Relaxed structures from a DFT study of the gas-phase ligand exchange ZnCl2 + Al(CH3)3 → Zn(CH3)Cl + Al(CH3)2Cl

They can include metastable forms and fragments. Learned potentials proposed many of the starting structures.

A free molecule (1 C, 1 Cl, 3 H and 1 Zn atoms, singlet), relaxed in ωB97X-D3(BJ):
6
pbc="F F F"
Zn -0.57 -0.68 0.698
C 0.408 0.482 -0.49
H 0.358 1.526 -0.143
H -0.012 0.437 -1.507
H 1.468 0.187 -0.542
Cl -1.652 -1.951 1.983

The products' complex (1 Al, 3 C, 2 Cl, 9 H and 1 Zn atoms, singlet), relaxed in ωB97X-D3(BJ):
16
pbc="F F F"
Zn -0.295 -0.041 1.923
Cl -0.078 -1.667 0.278
Cl -0.039 1.659 0.359
Al 0.188 0.031 -1.244
C -1.395 0.075 -2.368
H -1.414 0.977 -3.003
H -1.431 -0.799 -3.041
H -2.323 0.07 -1.772
C -0.586 -0.09 3.846
H -0.314 0.87 4.311
H 0.014 -0.887 4.311
H -1.647 -0.29 4.066
C 2.042 0.025 -1.823
H 2.259 -0.852 -2.458
H 2.282 0.924 -2.416
H 2.739 -0.004 -0.97

An intermediate (1 Al, 3 C, 2 Cl, 9 H and 1 Zn atoms, singlet), relaxed in ωB97X-D3(BJ):
16
pbc="F F F"
Zn -1.664 0.042 -1.611
Cl -1.799 1.694 -0.018
Cl -3.005 -0.244 -3.232
Al 0.034 0.397 0.45
C 1.607 1.48 0.082
H 1.605 1.874 -0.949
H 1.656 2.35 0.758
H 2.544 0.912 0.215
C -0.001 -1.1 -1.164
H -0.538 -2.063 -1.134
H 0.866 -1.27 -0.498
H 0.462 -0.995 -2.16
C -0.376 -0.614 2.06
H 0.428 -1.323 2.322
H -0.512 0.056 2.925
H -1.307 -1.196 1.954
